Relaxed structures: F-43m LiZnN(110) on P42/mnm GeO2(110)

3 cells of LiZnN(110) on 3 of GeO2(110), with [1-1-2] along [1-10]; the film is strained by +4.5% and +2.5% in the plane and −1.6% along its normal. The learned potential PET-MAD placed the film on the substrate, for up to three pairs of terminations. DFT then relaxed up to 6 Å on each side of the interface, with the rest of the substrate held and the rest of the film rigid, and the same atoms of each slab alone.

The interface (36 Ge, 39 Li, 39 N, 72 O and 39 Zn atoms), relaxed in r2SCAN+rVV10:
225
Lattice="0 6.2219 0 -8.6258 0 0 0 0 56" pbc="T T F"
O -5.753 0.003 7.548
O -2.878 0.003 7.548
O -0.003 0.003 7.548
O -7.189 1.957 8.646
O -4.314 1.957 8.646
O -1.438 1.957 8.646
O -7.19 4.259 8.637
O -4.315 4.259 8.637
O -1.44 4.259 8.637
Ge -7.191 6.22 8.623
Ge -4.315 6.22 8.623
Ge -1.44 6.22 8.623
Ge -5.752 3.109 8.933
Ge -2.877 3.109 8.933
Ge -0.002 3.109 8.933
O -5.75 6.217 9.988
O -2.875 6.217 9.988
O 0 6.217 9.988
O -5.751 3.111 10.73
O -2.876 3.111 10.73
O -0.001 3.111 10.73
O -7.189 1.223 11.914
O -4.313 1.223 11.914
O -1.438 1.223 11.914
O -7.188 4.997 11.918
O -4.313 4.997 11.918
O -1.438 4.997 11.918
Ge -5.751 6.221 11.86
Ge -2.876 6.221 11.86
Ge 0 6.221 11.86
Ge -7.188 3.11 11.969
Ge -4.313 3.11 11.969
Ge -1.438 3.11 11.969
O -5.751 3.111 13.126
O -2.875 3.111 13.126
O 0 3.111 13.126
O -5.751 0 13.817
O -2.875 0 13.817
O 0 0 13.817
Ge -7.188 0 15.027
Ge -4.313 0 15.027
Ge -1.438 0 15.027
O -7.188 1.901 15.027
O -4.313 1.901 15.027
O -1.438 1.901 15.027
Ge -5.751 3.111 15.027
Ge -2.875 3.111 15.027
Ge 0 3.111 15.027
O -7.188 4.321 15.027
O -4.313 4.321 15.027
O -1.438 4.321 15.027
O -5.751 0 16.237
O -2.875 0 16.237
O 0 0 16.237
O -5.751 3.111 16.928
O -2.875 3.111 16.928
O 0 3.111 16.928
Ge -5.751 0 18.138
Ge -2.875 0 18.138
Ge 0 0 18.138
O -7.188 1.21 18.138
O -4.313 1.21 18.138
O -1.438 1.21 18.138
Ge -7.188 3.111 18.138
Ge -4.313 3.111 18.138
Ge -1.438 3.111 18.138
O -7.188 5.012 18.138
O -4.313 5.012 18.138
O -1.438 5.012 18.138
O -5.751 3.111 19.348
O -2.875 3.111 19.348
O 0 3.111 19.348
O -5.751 0 20.038
O -2.875 0 20.038
O 0 0 20.038
Ge -7.183 0 21.212
Ge -4.313 0.001 21.21
Ge -1.435 0.002 21.206
O -7.181 1.893 21.259
O -4.311 1.892 21.255
O -1.435 1.893 21.258
Ge -8.62 3.111 21.277
Ge -5.744 3.112 21.302
Ge -2.875 3.114 21.288
O -7.181 4.332 21.259
O -4.314 4.333 21.254
O -1.432 4.332 21.256
O -8.617 0.004 22.44
O -2.876 6.215 22.444
O -5.739 0.007 22.461
O -8.604 3.11 23.165
O -5.732 3.11 23.201
O -2.877 3.119 23.166
Ge -8.615 0.002 24.253
Ge -2.855 0.004 24.252
Ge -5.741 6.221 24.284
O -1.42 1.18 24.45
Ge -1.412 3.108 24.421
O -7.187 1.168 24.543
O -4.287 1.17 24.536
Ge -7.16 3.133 24.498
O -7.179 5.047 24.467
O -1.415 5.059 24.493
Ge -4.292 3.102 24.561
O -4.298 5.053 24.567
O -8.624 3.133 25.601
O -2.792 3.14 25.587
O -5.755 3.068 25.656
Li -8.421 2.132 27.115
Li -2.221 3.467 27.346
Zn -8.292 5.764 27.757
N -1.012 0.858 27.92
Li -4.562 5.046 27.863
Zn -5.876 3.072 27.997
N -6.626 4.96 27.954
Zn -2.957 1.212 28.172
N -3.916 2.944 28.159
Li -1.639 5.848 29.418
N -6.785 1.965 29.55
Li -7.6 4 29.497
N -3.86 6.111 29.535
Zn -6.102 6.176 29.456
Zn -0.344 1.935 29.572
Li -4.661 1.908 29.711
Zn -3.102 3.918 29.68
N -1.037 3.92 29.661
Zn -3.103 0.836 31.236
Li -7.481 0.895 31.25
Li -4.647 5.09 31.204
N -1 0.867 31.294
Li -1.711 2.933 31.33
Zn -6.078 3.025 31.264
N -3.908 2.957 31.343
Zn -0.287 5.025 31.266
N -6.77 5.061 31.278
N -6.767 1.924 32.958
Li -4.606 1.929 32.957
Zn -0.293 1.921 32.957
Li -7.481 4.003 32.957
Zn -3.168 3.994 32.957
N -1.017 3.998 32.958
Zn -6.043 6.069 32.957
N -3.892 6.072 32.958
Li -1.731 6.077 32.957
Li -7.481 0.892 34.648
Zn -3.168 0.884 34.648
N -1.017 0.887 34.648
Zn -6.043 2.958 34.648
N -3.892 2.961 34.648
Li -1.731 2.966 34.648
N -6.767 5.035 34.648
Li -4.606 5.04 34.648
Zn -0.293 5.032 34.648
N -6.767 1.924 36.339
Li -4.606 1.929 36.338
Zn -0.293 1.921 36.338
Li -7.481 4.003 36.338
Zn -3.168 3.994 36.338
N -1.017 3.998 36.339
Zn -6.043 6.069 36.338
N -3.892 6.072 36.339
Li -1.731 6.077 36.338
Li -7.481 0.892 38.029
Zn -3.168 0.884 38.029
N -1.017 0.887 38.03
Zn -6.043 2.958 38.029
N -3.892 2.961 38.03
Li -1.731 2.966 38.029
N -6.767 5.035 38.03
Li -4.606 5.04 38.029
Zn -0.293 5.032 38.029
N -6.767 1.924 39.72
Li -4.606 1.929 39.72
Zn -0.293 1.921 39.719
Li -7.481 4.003 39.72
Zn -3.168 3.994 39.719
N -1.017 3.998 39.72
Zn -6.043 6.069 39.719
N -3.892 6.072 39.72
Li -1.731 6.077 39.72
Li -7.481 0.892 41.41
Zn -3.168 0.884 41.41
N -1.017 0.887 41.411
Zn -6.043 2.958 41.41
N -3.892 2.961 41.411
Li -1.731 2.966 41.41
N -6.767 5.035 41.411
Li -4.606 5.04 41.41
Zn -0.293 5.032 41.41
N -6.767 1.924 43.101
Li -4.606 1.929 43.101
Zn -0.293 1.921 43.101
Li -7.481 4.003 43.101
Zn -3.168 3.994 43.101
N -1.017 3.998 43.101
Zn -6.043 6.069 43.101
N -3.892 6.072 43.101
Li -1.731 6.077 43.101
Li -7.477 0.9 44.794
Zn -3.156 0.902 44.763
N -1.016 0.883 44.763
Zn -6.032 2.975 44.763
N -3.892 2.957 44.763
Li -1.726 2.974 44.794
N -6.767 5.031 44.763
Li -4.601 5.048 44.794
Zn -0.281 5.049 44.763
Li -4.655 1.857 46.401
Li -7.53 3.93 46.401
Li -1.78 6.005 46.401
N -6.774 1.916 46.524
Zn -0.313 1.895 46.509
Zn -3.188 3.969 46.509
N -1.024 3.99 46.524
Zn -6.063 6.043 46.509
N -3.899 6.064 46.524
Zn -3.011 1.1 47.928
Zn -5.887 3.174 47.928
Zn -0.136 5.247 47.928
N -1.026 0.83 48.054
N -3.901 2.904 48.054
N -6.777 4.978 48.054
Li -7.497 0.92 48.38
Li -1.746 2.994 48.38
Li -4.621 5.068 48.38

The strained slab of F-43m LiZnN(110) alone (39 Li, 39 N and 39 Zn atoms), relaxed in r2SCAN+rVV10:
117
Lattice="0 6.2219 0 -8.6258 0 0 0 0 34.56" pbc="T T F"
Li -7.389 0.96 6.906
Li -1.651 3.05 6.907
Li -4.511 5.11 6.912
N -0.894 0.831 7.249
N -3.769 2.911 7.251
N -6.644 4.983 7.25
Zn -2.864 1.116 7.391
Zn -5.743 3.189 7.392
Zn -8.617 5.26 7.392
N -6.647 1.924 8.789
Zn -0.195 1.913 8.79
Zn -3.071 3.986 8.799
N -0.897 3.997 8.79
Zn -5.945 6.061 8.795
N -3.772 6.072 8.79
Li -4.525 1.856 8.902
Li -7.4 3.931 8.905
Li -1.65 6.005 8.902
Li -7.353 0.921 10.502
N -0.894 0.887 10.549
Li -1.599 2.992 10.504
N -6.645 5.035 10.55
Li -4.478 5.069 10.505
Zn -3.026 0.912 10.55
Zn -5.901 2.986 10.551
N -3.769 2.961 10.55
Zn -0.151 5.062 10.551
N -6.645 1.931 12.21
Li -4.484 1.935 12.21
Zn -0.171 1.927 12.21
Li -7.359 4.009 12.21
Zn -3.046 4.001 12.21
N -0.895 4.005 12.21
Zn -5.921 6.075 12.21
N -3.77 6.079 12.21
Li -1.609 6.083 12.21
Li -7.359 0.898 13.9
Zn -3.046 0.89 13.9
N -0.895 0.894 13.901
Zn -5.921 2.964 13.9
N -3.77 2.968 13.901
Li -1.609 2.972 13.9
N -6.645 5.042 13.901
Li -4.484 5.046 13.9
Zn -0.171 5.038 13.9
N -6.645 1.931 15.592
Li -4.484 1.935 15.591
Zn -0.171 1.927 15.591
Li -7.359 4.009 15.591
Zn -3.046 4.001 15.591
N -0.895 4.005 15.592
Zn -5.921 6.075 15.591
N -3.77 6.079 15.592
Li -1.609 6.083 15.591
Li -7.359 0.898 17.282
Zn -3.046 0.89 17.281
N -0.895 0.894 17.282
Zn -5.921 2.964 17.281
N -3.77 2.968 17.282
Li -1.609 2.972 17.282
N -6.645 5.042 17.282
Li -4.484 5.046 17.282
Zn -0.171 5.038 17.281
N -6.645 1.931 18.973
Li -4.484 1.935 18.972
Zn -0.171 1.927 18.972
Li -7.359 4.009 18.972
Zn -3.046 4.001 18.972
N -0.895 4.005 18.973
Zn -5.921 6.075 18.972
N -3.77 6.079 18.973
Li -1.609 6.083 18.972
Li -7.359 0.898 20.663
Zn -3.046 0.89 20.663
N -0.895 0.894 20.663
Zn -5.921 2.964 20.663
N -3.77 2.968 20.663
Li -1.609 2.972 20.663
N -6.645 5.042 20.663
Li -4.484 5.046 20.663
Zn -0.171 5.038 20.663
N -6.645 1.931 22.354
Li -4.484 1.935 22.353
Zn -0.171 1.927 22.353
Li -7.359 4.009 22.353
Zn -3.046 4.001 22.353
N -0.895 4.005 22.354
Zn -5.921 6.075 22.353
N -3.77 6.079 22.354
Li -1.609 6.083 22.353
Li -7.355 0.906 24.046
Zn -3.035 0.908 24.015
N -0.895 0.889 24.015
Zn -5.91 2.982 24.015
N -3.77 2.963 24.015
Li -1.604 2.98 24.046
N -6.645 5.037 24.015
Li -4.479 5.054 24.046
Zn -0.159 5.056 24.015
Li -4.533 1.863 25.653
Li -7.408 3.937 25.653
Li -1.658 6.011 25.653
N -6.652 1.922 25.777
Zn -0.191 1.901 25.762
Zn -3.066 3.975 25.762
N -0.902 3.996 25.777
Zn -5.941 6.049 25.762
N -3.777 6.07 25.777
Zn -2.89 1.106 27.181
Zn -5.765 3.18 27.181
Zn -0.014 5.254 27.181
N -0.904 0.837 27.307
N -3.78 2.911 27.307
N -6.655 4.985 27.307
Li -7.375 0.927 27.633
Li -1.624 3.001 27.633
Li -4.499 5.075 27.633
